Relaxed structures from a DFT study of these cases:
- an O vacancy with added NH near the interface of amorphous Al2O3 on amorphous InGa3Zn2O8
- an O vacancy near the interface of amorphous Al2O3 on amorphous InGa3Zn2O8

They can include metastable forms and reference structures, such as a clean host or a free molecule. Learned potentials proposed many of the starting structures, and made any amorphous part.

A periodic cell (Al52Ga30HIn10NO157Zn20, charge +3, net moment 1 μB), relaxed in r2SCAN:
271
Lattice="11 0 0 0 11 0 0 0 25.3497" pbc="T T T"
O 7.879 9.372 0.221
Ga 8.349 3.898 0.284
O 0.311 9.911 0.302
In 2.546 3.902 0.434
Zn 7.553 0.314 0.643
Zn 3.625 0.658 0.701
O 5.587 7.224 0.688
Ga 5.554 5.246 0.947
Ga 9.608 9.091 0.931
Ga 3.471 7.352 1.037
O 8.987 5.458 1.118
O 5.831 3.191 1.211
O 3.704 5.468 1.183
In 0.017 6.193 1.239
O 1.548 7.727 1.216
O 9.031 2.793 1.606
O 3.028 2.285 1.676
Zn 10.975 2.886 1.705
O 0.419 1.004 1.789
O 3.331 10.078 1.752
Zn 1.475 9.687 1.922
O 9.02 10.547 2.128
O 6.298 0.337 2.153
O 0.828 4.486 2.329
O 9.891 7.78 2.323
Ga 6.054 2.071 2.613
Zn 8.327 6.377 2.731
O 6.03 5.513 2.786
O 3.971 7.8 2.829
Ga 10.323 0.37 3.146
O 7.292 7.976 3.084
Zn 8.739 3.591 3.289
Ga 2.827 1.991 3.448
Ga 5.664 7.275 3.376
In 7.321 9.998 3.421
Ga 3.89 9.862 3.48
O 0.4 9.819 3.612
Zn 4.77 4.538 3.827
O 4.656 2.521 3.861
O 0.976 6.727 3.912
O 7.279 2.418 3.962
Ga 10.713 8.068 3.961
Ga 1.29 4.835 4.085
O 2.881 0.337 4.152
O 10.001 1.836 4.276
O 8.777 5.198 4.25
Zn 2.799 7.17 4.343
O 5.472 9.769 4.403
O 1.784 2.976 4.562
O 3.178 5.244 4.745
O 8.633 10.651 4.945
O 3.031 8.915 5.092
Zn 1.631 10.307 5.139
Ga 8.306 1.483 5.229
O 5.299 7.23 5.234
Ga 5.492 2.437 5.559
O 5.901 4.258 5.587
O 10.042 7.981 5.643
Zn 10.72 2.894 5.805
O 0.531 4.696 5.83
Ga 4.734 8.882 6.006
In 7.834 4.926 6.104
O 6.672 1.186 6.204
Zn 4.735 5.807 6.304
O 8.777 2.861 6.491
In 2.42 3.832 6.537
Zn 10.725 6.305 6.589
O 4.051 2.46 6.747
In 9.049 9.499 6.674
O 0.531 10.298 6.673
O 4.598 10.467 7.04
O 7.022 9.091 7.2
O 0.915 2.441 7.407
O 9.111 5.761 7.433
O 1.28 7.055 7.503
Ga 6.392 10.812 7.481
O 6.254 5.962 7.615
Zn 1.498 0.588 7.706
O 3.636 5.109 7.735
O 4.236 8.033 7.799
Ga 0.805 8.761 7.753
O 8.638 0.201 8.07
Ga 4.413 1.881 8.445
In 7.975 2.255 8.433
O 10.072 8.923 8.508
Zn 2.854 6.782 8.666
Ga 3.854 9.785 8.671
O 6.1 1.202 8.766
In 6.16 7.804 8.824
O 3.094 0.726 8.871
O 7.022 4.118 8.928
Ga 5.249 4.807 8.909
O 2.02 9.493 8.88
Ga 0.265 2.732 9.149
Zn 8.777 5.218 9.234
O 9.552 3.265 9.515
O 5.495 9.693 9.636
O 0.14 0.87 9.66
O 4.429 3.262 9.683
Ga 9.502 10.896 9.741
O 1.521 3.935 9.753
O 7.822 7.19 9.916
Ga 9.526 7.902 9.95
O 4.857 6.284 9.951
Zn 1.816 0.027 10.304
O 10.189 6.25 10.301
Zn 6.295 0.22 10.578
O 8.184 1.028 10.57
O 2.26 6.949 10.672
Ga 2.954 3.296 10.771
O 9.7 9.476 11.012
In 0.825 5.403 11.197
O 2.933 9.828 11.284
O 2.345 1.707 11.472
In 9.137 2.604 11.651
Zn 7.662 6.355 11.729
Ga 4.184 6.454 11.68
Ga 2.118 8.367 11.929
O 5.263 0.934 12.034
O 3.233 4.717 11.955
O 10.962 3.558 12.081
O 8.085 4.497 12.105
H 5.8 4.047 12.201
O 5.9 6.982 12.336
Zn 3.594 0.165 12.503
Ga 1.006 1.537 12.786
O 10.206 1.114 12.887
Ga 9.759 9.084 12.868
O 3.372 7.514 13.028
O 8.39 7.83 12.955
O 0.545 8.327 12.975
N 5.482 3.628 13.075
Ga 6.13 1.853 13.33
O 0.747 5.665 13.301
O 1.887 0.036 13.488
Ga 6.623 8.287 13.482
O 7.914 2.309 13.631
Zn 3.712 4.141 13.735
Al 0.25 4.084 13.844
Al 8.088 4.142 13.822
O 6.57 10.084 13.755
O 1.465 2.797 14.007
Al 0.712 7.088 14.284
O 9.712 10 14.464
O 9.651 4.075 14.596
Ga 9.505 0.9 14.654
O 7.473 5.553 14.729
Al 3.703 7.525 14.836
O 4.144 5.711 14.987
O 5.521 1.425 15.066
O 5.746 7.612 15.055
O 3.376 9.335 15.088
Al 2.005 10.489 15.135
O 10.319 7.282 15.309
Al 6.48 10.89 15.291
O 2.061 6.865 15.352
O 3.279 3.454 15.566
Al 5.839 5.791 15.562
Al 8.752 6.511 15.706
Al 1.544 2.521 15.826
O 8.079 0.425 15.881
O 10.605 1.922 15.876
O 0.852 4.301 15.853
Al 2.516 5.179 15.903
O 2.357 0.955 16.044
Al 9.971 8.981 15.979
O 8.267 8.219 16.079
O 0.702 9.667 16.053
Al 4.79 2.699 16.163
O 5.878 4.101 16.333
Al 9.905 3.598 16.393
O 5.761 9.832 16.479
Al 6.586 8.221 16.694
Al 4.094 9.395 16.716
O 8.188 2.894 16.941
O 9.035 5.202 16.899
O 4.103 7.676 17.009
O 6.706 6.358 17.118
Al 7.363 4.432 17.308
Al 8.058 1.239 17.471
O 2.651 5.313 17.637
O 4.411 1.972 17.677
O 2.978 10.212 17.688
O 1.635 2.582 17.772
Al 1.215 9.643 17.781
Al 2.777 1.046 17.934
Al 2.928 6.996 18.139
O 10.257 9.128 18.104
O 10.417 3.492 18.197
O 6.632 0.627 18.301
O 1.482 7.984 18.265
Al 1.28 4.344 18.379
O 6.889 8.54 18.418
O 9.44 0.818 18.495
Al 0.011 1.814 18.544
O 0.985 0.227 18.588
O 0.211 5.755 18.574
Al 9.547 5.091 18.922
Al 7.324 6.843 18.887
O 7.553 4.813 19.041
O 9.068 6.888 19.048
Al 10.831 7.455 18.961
Al 5.245 1.596 19.236
Al 6.46 10.088 19.319
Al 9.531 10.242 19.36
O 3.487 0.97 19.679
O 4.861 9.326 19.741
O 3.555 6.77 19.761
O 1.964 4.242 20.086
O 6.094 6.5 20.14
O 6.107 2.894 20.177
O 8.014 9.972 20.231
O 0.556 1.91 20.252
Al 1.073 0.16 20.483
Al 6.259 4.69 20.537
O 5.799 0.449 20.583
O 9.872 4.756 20.646
Al 4.889 7.765 20.604
O 2.206 9.753 20.604
O 0.245 7.518 20.695
Al 3.886 10.513 20.678
Al 3.022 5.478 20.828
O 10.508 10.353 20.797
Al 1.396 3.021 21.263
O 4.473 4.606 21.372
Al 0.125 5.843 21.534
Al 1.797 8.173 21.55
Al 6.712 1.737 21.555
O 6.415 8.452 21.762
O 1.88 6.257 21.921
O 3.686 8.161 21.899
O 8.393 2.38 21.962
O 7.303 4.893 22.033
Al 7.753 9.657 21.954
Al 8.99 4.237 22.106
O 1.109 0.434 22.275
O 2.781 2.477 22.278
O 0.459 3.968 22.386
O 4.002 10.942 22.481
Al 10.73 10.228 22.631
Al 4.244 3.406 22.671
O 7.099 0.124 22.756
O 9.868 5.983 22.816
O 9.209 9.087 22.774
O 5.723 2.457 22.862
Al 2.58 0.844 23.057
O 0.921 8.858 23.055
Al 6.681 5.763 23.449
O 5.09 6.346 23.423
Al 4.277 7.85 23.502
Al 5.46 10.836 23.51
Al 8.816 1.771 23.587
Al 9.353 7.469 23.57
O 10.096 0.568 23.928
O 9.357 3.609 23.95
O 5.542 9.101 23.98
Al 0.133 3.984 24.081
O 7.681 7.106 24.05
O 4.136 3.498 24.439
O 2.194 0.551 24.713
O 2.99 8.044 24.667
Al 5.774 2.586 24.775
O 6.729 4.6 24.841
Al 1.16 8.415 24.802
O 5.205 0.839 24.926
O 7.597 1.946 24.874
O 1.004 5.193 24.988
O 10.376 7.713 24.999
O 0.629 2.626 25.108
Al 6.681 8.196 25.055
Al 0.502 0.768 25.273

A periodic cell (Al52Ga30HIn10NO157Zn20, charge +4), relaxed in r2SCAN:
271
Lattice="11 0 0 0 11 0 0 0 25.3497" pbc="T T T"
Ga 8.352 3.849 0.191
O 7.872 9.372 0.228
O 0.282 9.891 0.286
In 2.506 3.882 0.413
O 5.572 7.135 0.636
Zn 7.559 0.32 0.715
Zn 3.598 0.668 0.693
Ga 9.586 9.084 0.944
Ga 5.525 5.186 0.967
Ga 3.397 7.295 1.031
O 8.917 5.428 1.145
O 5.781 3.186 1.209
O 3.666 5.431 1.199
In 10.971 6.172 1.248
O 1.5 7.712 1.224
O 9.02 2.823 1.588
O 2.973 2.283 1.677
Zn 10.966 2.857 1.698
O 0.366 0.973 1.77
O 3.288 10.104 1.756
Zn 1.434 9.711 1.913
O 8.99 10.552 2.136
O 6.264 0.341 2.181
O 9.856 7.771 2.342
O 0.75 4.475 2.358
Ga 6.036 2.084 2.622
Zn 8.283 6.4 2.744
O 6.001 5.512 2.795
O 3.941 7.801 2.785
O 7.226 8.002 2.984
Ga 10.288 0.372 3.175
Zn 8.708 3.67 3.249
Ga 5.622 7.279 3.354
Ga 2.812 2.013 3.458
Ga 3.859 9.884 3.472
In 7.298 10.005 3.452
O 0.377 9.819 3.616
O 4.64 2.529 3.862
O 7.299 2.461 3.912
Zn 4.758 4.548 3.871
O 0.955 6.717 3.909
Ga 10.702 8.065 3.97
Ga 1.252 4.834 4.105
O 2.861 0.358 4.159
O 10.016 1.865 4.288
O 8.723 5.247 4.272
Zn 2.779 7.165 4.312
O 5.438 9.744 4.395
O 1.79 3.012 4.581
O 3.168 5.266 4.783
O 8.664 10.679 4.913
O 2.99 8.917 5.048
Zn 1.608 10.328 5.141
Ga 8.296 1.524 5.196
O 5.264 7.238 5.203
Ga 5.444 2.432 5.578
O 5.866 4.245 5.601
O 10.044 7.987 5.659
Zn 10.681 2.905 5.871
O 0.505 4.709 5.86
Ga 4.662 8.873 5.995
O 6.641 1.147 6.1
In 7.781 4.946 6.143
Zn 4.729 5.849 6.333
O 8.729 2.885 6.484
In 2.417 3.848 6.572
Zn 10.732 6.33 6.624
In 9.107 9.566 6.68
O 0.569 10.294 6.706
O 4.022 2.44 6.764
O 4.558 10.459 7.011
O 7.072 9.142 7.196
O 0.926 2.466 7.433
O 9.125 5.754 7.446
Ga 6.346 10.819 7.404
O 1.328 7.051 7.486
O 6.258 5.988 7.574
O 3.66 5.112 7.742
Zn 1.49 0.608 7.758
O 4.225 8.041 7.77
Ga 0.848 8.758 7.789
O 8.786 0.254 8.04
Ga 4.428 1.894 8.468
In 8.018 2.238 8.466
O 10.101 8.894 8.485
O 6.123 1.181 8.707
Zn 2.909 6.768 8.705
Ga 3.86 9.789 8.679
In 6.192 7.814 8.773
O 3.121 0.717 8.891
Ga 5.367 4.823 8.907
O 2.041 9.469 8.946
O 7.096 4.071 9.018
Ga 0.335 2.755 9.211
Zn 8.785 5.179 9.261
O 9.61 3.252 9.507
O 5.5 9.683 9.62
O 0.224 0.877 9.669
O 4.489 3.288 9.67
Ga 9.574 10.912 9.73
O 1.618 3.963 9.763
O 4.857 6.309 9.92
O 7.825 7.193 9.916
Ga 9.521 7.908 9.931
O 10.2 6.252 10.244
Zn 1.88 0.059 10.364
O 8.208 1.005 10.528
Zn 6.312 0.208 10.562
O 2.271 6.944 10.67
Ga 3.051 3.342 10.813
O 9.753 9.481 10.98
In 0.832 5.432 11.152
O 2.987 9.847 11.325
O 2.42 1.762 11.514
In 9.144 2.557 11.646
Zn 7.753 6.335 11.75
Ga 4.277 6.43 11.699
O 10.979 3.552 11.947
Ga 2.18 8.361 11.932
O 5.318 0.976 12.022
O 3.416 4.71 12.018
O 8.251 4.5 12.11
O 5.982 6.952 12.334
H 5.944 4.078 12.375
Zn 3.678 0.181 12.537
O 10.293 1.099 12.823
Ga 1.073 1.569 12.813
Ga 9.81 9.116 12.832
O 8.441 7.854 12.92
O 3.45 7.513 13.012
O 0.6 8.345 12.973
Ga 6.16 1.898 13.34
N 5.93 3.773 13.349
O 0.652 5.662 13.262
O 1.967 0.085 13.499
Ga 6.677 8.275 13.489
O 8.028 2.153 13.62
Al 0.074 4.074 13.661
O 6.565 10.068 13.745
Zn 4.039 4.15 13.762
Al 7.881 4.108 13.822
O 1.296 2.876 14.064
Al 0.712 7.075 14.259
O 9.706 10.038 14.414
Ga 9.446 0.962 14.582
O 9.578 4.058 14.583
O 7.526 5.621 14.763
Al 3.728 7.518 14.837
O 4.187 5.723 15.021
O 5.532 1.415 15.066
O 5.771 7.625 15.053
O 3.367 9.329 15.08
Al 2.002 10.487 15.132
O 2.075 6.817 15.295
O 10.337 7.304 15.299
Al 6.489 10.885 15.28
O 3.283 3.444 15.512
Al 5.886 5.795 15.56
Al 8.79 6.511 15.714
Al 1.471 2.518 15.843
O 8.083 0.392 15.896
O 10.567 1.916 15.885
Al 2.559 5.152 15.891
Al 9.957 9.013 15.912
O 2.324 0.959 16.038
O 0.685 9.675 16.043
Al 4.796 2.703 16.145
O 8.286 8.228 16.087
O 0.866 4.291 16.151
Al 9.893 3.592 16.387
O 5.881 4.109 16.366
O 5.77 9.839 16.485
Al 6.601 8.228 16.696
Al 4.101 9.409 16.699
O 8.177 2.892 16.938
O 9.053 5.209 16.929
O 4.112 7.695 16.991
O 6.714 6.371 17.144
Al 7.368 4.432 17.315
Al 8.06 1.231 17.462
O 4.392 1.961 17.65
O 2.704 5.335 17.635
O 2.964 10.215 17.668
O 1.62 2.525 17.812
Al 1.193 9.636 17.771
Al 2.766 1.045 17.927
Al 2.961 7.013 18.133
O 10.263 9.112 18.125
O 10.386 3.474 18.23
Al 1.256 4.339 18.215
O 6.627 0.638 18.323
O 1.486 7.974 18.256
O 6.904 8.547 18.435
O 9.438 0.817 18.502
O 0.97 0.198 18.618
Al 0.004 1.808 18.57
O 0.202 5.745 18.626
Al 9.528 5.045 18.947
Al 7.311 6.838 18.892
Al 10.821 7.461 18.923
O 7.57 4.794 19.052
O 9.07 6.873 19.095
Al 5.226 1.586 19.194
Al 6.474 10.09 19.336
Al 9.538 10.245 19.354
O 3.494 0.966 19.671
O 4.844 9.354 19.715
O 3.574 6.826 19.767
O 1.95 4.246 20.019
O 6.039 2.927 20.135
O 6.061 6.464 20.105
O 8.029 10.035 20.235
O 0.534 1.883 20.292
Al 1.067 0.14 20.493
Al 6.241 4.709 20.506
O 5.795 0.47 20.615
O 2.23 9.751 20.625
O 9.824 4.705 20.686
Al 3.024 5.476 20.733
O 0.251 7.487 20.678
Al 4.968 7.808 20.652
Al 3.907 10.537 20.689
O 10.527 10.281 20.79
Al 1.405 3.04 21.221
O 4.438 4.625 21.392
Al 6.639 1.822 21.48
Al 0.099 5.777 21.55
Al 1.826 8.187 21.559
O 6.319 8.564 21.679
O 1.865 6.287 21.817
O 3.676 8.149 21.929
Al 7.7 9.579 21.918
O 8.323 2.329 21.965
O 7.256 4.872 22.026
Al 8.91 4.152 22.134
O 2.764 2.441 22.249
O 1.1 0.367 22.293
O 0.536 4.025 22.378
O 4.01 10.925 22.503
Al 10.706 10.17 22.62
Al 4.202 3.393 22.659
O 9.18 9.054 22.741
O 5.692 2.452 22.846
O 9.872 6.042 22.786
O 7.188 0.098 22.862
Al 2.568 0.821 23.058
O 0.895 8.803 23.051
O 5.086 6.397 23.429
Al 8.527 1.353 23.466
Al 6.675 5.754 23.452
Al 4.286 7.929 23.54
Al 5.465 10.823 23.549
Al 9.329 7.475 23.57
O 10.028 0.475 23.886
O 9.328 3.747 23.913
Al 0.093 3.973 24.058
O 7.656 7.105 24.053
O 5.476 9.146 24.151
O 4.101 3.51 24.42
O 2.16 0.552 24.716
O 2.949 8 24.67
Al 5.749 2.608 24.767
O 6.684 4.559 24.814
Al 1.122 8.382 24.808
O 5.172 0.876 24.924
O 7.586 1.928 24.873
O 0.967 5.172 24.999
O 10.335 7.693 25.018
O 0.569 2.601 25.078
Al 6.67 8.197 25.082
Al 0.446 0.751 25.241

A periodic cell (Al52Ga30HIn10NO157Zn20), relaxed in r2SCAN:
271
Lattice="11 0 0 0 11 0 0 0 25.3497" pbc="T T T"
Ga 8.364 3.871 0.219
O 7.858 9.364 0.24
O 0.28 9.902 0.29
In 2.525 3.893 0.42
Zn 7.545 0.32 0.693
Zn 3.605 0.662 0.668
O 5.636 7.195 0.795
Ga 9.584 9.084 0.923
Ga 5.546 5.233 0.963
Ga 3.418 7.332 1.024
O 5.782 3.179 1.212
O 8.943 5.435 1.152
O 3.685 5.461 1.166
In 10.968 6.179 1.224
O 1.501 7.719 1.209
O 8.984 2.787 1.605
O 2.982 2.28 1.674
Zn 10.934 2.866 1.685
O 3.285 10.098 1.737
O 0.36 0.981 1.78
Zn 1.431 9.706 1.908
O 8.982 10.543 2.14
O 6.272 0.34 2.175
O 0.761 4.471 2.337
O 9.858 7.779 2.321
Ga 6.022 2.079 2.621
Zn 8.292 6.38 2.741
O 5.989 5.481 2.82
O 3.91 7.803 2.808
Ga 10.276 0.371 3.169
O 7.266 7.961 3.166
Zn 8.696 3.618 3.27
Ga 5.612 7.267 3.33
Ga 2.794 1.992 3.451
Ga 3.834 9.849 3.461
In 7.284 9.99 3.451
O 0.366 9.819 3.612
O 4.625 2.511 3.872
Zn 4.738 4.543 3.895
O 0.951 6.721 3.922
O 7.255 2.427 3.965
Ga 10.695 8.061 3.955
O 2.837 0.33 4.141
Ga 1.245 4.815 4.083
O 9.971 1.849 4.309
O 8.737 5.201 4.274
Zn 2.794 7.138 4.377
O 5.416 9.762 4.38
O 1.731 2.943 4.574
O 3.095 5.199 4.711
O 8.647 10.659 4.924
O 2.968 8.916 5.079
Zn 1.589 10.323 5.15
Ga 8.271 1.486 5.242
O 5.171 7.214 5.188
Ga 5.477 2.405 5.567
O 5.883 4.233 5.614
O 9.998 7.969 5.627
O 0.491 4.683 5.833
Zn 10.706 2.875 5.852
Ga 4.674 8.877 5.981
In 7.799 4.954 6.131
O 6.633 1.104 6.153
Zn 4.796 5.828 6.402
O 8.71 2.856 6.543
In 2.416 3.861 6.533
Zn 10.717 6.317 6.574
O 4.037 2.469 6.747
In 9.076 9.528 6.677
O 0.485 10.292 6.678
O 4.558 10.468 7.001
O 7.039 9.101 7.156
O 0.94 2.448 7.441
O 9.127 5.727 7.451
O 1.291 7.059 7.469
Ga 6.335 10.785 7.522
O 6.282 5.859 7.722
Zn 1.465 0.56 7.783
O 3.587 5.131 7.763
O 4.223 8.053 7.816
Ga 0.806 8.75 7.764
O 8.734 0.191 8.085
Ga 4.422 1.939 8.454
In 8.068 2.214 8.518
O 10.076 8.858 8.499
O 6.141 1.291 8.719
Zn 2.823 6.765 8.729
Ga 3.856 9.806 8.661
In 6.181 7.791 8.76
O 2.005 9.582 8.835
O 3.15 0.745 8.893
Ga 5.242 4.891 8.98
Ga 0.341 2.754 9.21
Zn 8.836 5.217 9.247
O 9.621 3.282 9.498
O 7.061 4.088 9.491
O 5.596 9.806 9.488
O 0.227 0.87 9.657
O 4.448 3.318 9.68
O 1.576 3.969 9.828
Ga 9.582 10.911 9.768
O 4.783 6.378 9.994
O 7.775 7.271 9.956
Ga 9.482 7.931 9.979
Zn 1.924 0.07 10.37
O 10.042 6.255 10.441
O 8.238 1.05 10.528
H 7.096 3.951 10.467
Zn 6.333 0.278 10.591
O 2.02 6.984 10.599
Ga 3.02 3.351 10.857
O 9.767 9.496 11.01
In 0.746 5.419 11.239
O 3.044 9.781 11.239
O 2.418 1.732 11.487
In 9.173 2.543 11.777
Zn 7.894 6.271 11.784
Ga 4.444 6.387 11.816
Ga 2.194 8.313 11.899
O 3.461 4.72 12.026
O 5.336 0.986 12.052
O 10.927 3.603 12.065
O 7.993 4.345 12.115
O 6.111 6.864 12.414
Zn 3.747 0.074 12.534
O 10.343 0.993 12.79
Ga 1.111 1.464 12.819
O 8.549 7.803 12.942
Ga 9.864 9.118 12.875
O 3.504 7.509 12.979
O 0.64 8.347 12.999
O 0.651 5.668 13.325
Ga 6.139 1.848 13.463
O 2.033 10.979 13.466
O 8.048 1.986 13.586
Ga 6.789 8.174 13.575
Zn 4.152 4.157 13.723
O 6.638 9.964 13.756
Al 0.14 4.072 13.866
Al 7.74 4.059 13.894
O 1.36 2.779 13.999
N 5.906 3.567 14.11
Al 0.716 7.09 14.307
O 9.741 10.022 14.459
Ga 9.449 0.931 14.589
O 9.494 3.978 14.562
O 7.542 5.653 14.794
Al 3.777 7.517 14.846
O 4.203 5.735 15.028
O 5.469 1.171 15.108
O 5.793 7.598 15.107
O 3.448 9.317 15.093
Al 2.075 10.468 15.138
O 2.114 6.853 15.287
Al 6.528 10.776 15.294
O 10.356 7.3 15.37
O 3.28 3.458 15.518
Al 5.899 5.753 15.623
Al 1.568 2.555 15.783
O 0.815 4.313 15.807
Al 2.567 5.151 15.839
Al 8.783 6.525 15.78
O 8.099 0.357 15.917
O 10.565 1.906 15.874
O 2.329 0.969 15.998
Al 4.952 2.781 15.968
Al 9.997 9.018 15.989
O 0.747 9.659 16.026
O 8.303 8.262 16.084
Al 9.867 3.574 16.363
O 5.816 9.784 16.541
O 5.82 4.226 16.663
Al 4.146 9.381 16.743
Al 6.649 8.212 16.76
O 8.154 2.895 16.949
O 9.076 5.191 16.945
O 4.12 7.668 17.03
O 6.823 6.415 17.183
Al 7.392 4.447 17.407
Al 8.065 1.227 17.456
O 4.472 1.995 17.531
O 2.636 5.327 17.59
O 2.99 10.249 17.624
O 1.661 2.594 17.739
Al 2.859 1.101 17.823
Al 1.247 9.664 17.754
Al 2.945 6.988 18.142
O 10.271 9.144 18.073
O 10.443 3.493 18.185
O 1.503 8.002 18.243
O 6.653 0.64 18.329
Al 1.301 4.35 18.353
O 9.463 0.847 18.477
Al 0.045 1.816 18.5
O 6.967 8.567 18.488
O 0.986 0.223 18.577
O 0.244 5.759 18.613
Al 9.586 5.084 18.949
Al 7.372 6.869 18.947
Al 10.866 7.472 18.953
Al 5.259 1.628 19.116
O 7.644 4.818 19.119
O 9.119 6.899 19.092
Al 9.556 10.276 19.329
Al 6.488 10.103 19.369
O 3.541 1.013 19.586
O 4.838 9.388 19.656
O 3.554 6.819 19.773
O 6.064 2.957 20.105
O 2.002 4.255 20.072
O 6.065 6.475 20.093
O 0.584 1.92 20.227
O 8.064 10.114 20.237
Al 1.085 0.171 20.457
Al 6.254 4.737 20.519
O 5.799 0.508 20.606
Al 5.003 7.865 20.636
O 2.25 9.803 20.602
Al 3.927 10.576 20.633
O 9.901 4.721 20.678
O 0.301 7.542 20.678
Al 3.042 5.517 20.824
O 10.548 10.325 20.76
Al 1.408 3.042 21.24
O 4.474 4.637 21.41
Al 6.65 1.862 21.451
Al 0.142 5.863 21.527
Al 1.848 8.184 21.527
O 6.341 8.594 21.648
O 1.891 6.26 21.93
O 3.691 8.173 21.901
Al 7.707 9.58 21.891
O 8.337 2.353 21.967
O 7.286 4.897 22.038
Al 8.975 4.224 22.139
O 2.788 2.449 22.245
O 1.09 0.431 22.268
O 0.511 3.973 22.403
O 4.021 10.949 22.475
Al 10.726 10.189 22.579
Al 4.221 3.406 22.659
O 9.199 9.064 22.719
O 5.717 2.478 22.84
O 9.881 6.05 22.768
O 7.201 0.09 22.87
Al 2.573 0.822 23.035
O 0.927 8.854 23.043
Al 8.521 1.353 23.449
Al 6.664 5.766 23.459
O 5.092 6.393 23.523
Al 9.327 7.482 23.548
Al 4.29 7.908 23.502
Al 5.471 10.797 23.524
O 10.029 0.482 23.882
O 9.33 3.779 23.941
Al 0.096 3.965 24.07
O 7.666 7.11 24.063
O 5.447 9.145 24.177
O 4.106 3.489 24.425
O 2.157 0.553 24.696
O 2.961 8.017 24.662
Al 5.762 2.603 24.763
O 6.696 4.571 24.839
Al 1.136 8.4 24.784
O 5.184 0.867 24.902
O 7.59 1.927 24.864
O 0.979 5.162 25.004
O 10.347 7.709 24.991
O 0.56 2.597 25.097
Al 6.645 8.187 25.08
Al 0.445 0.752 25.231
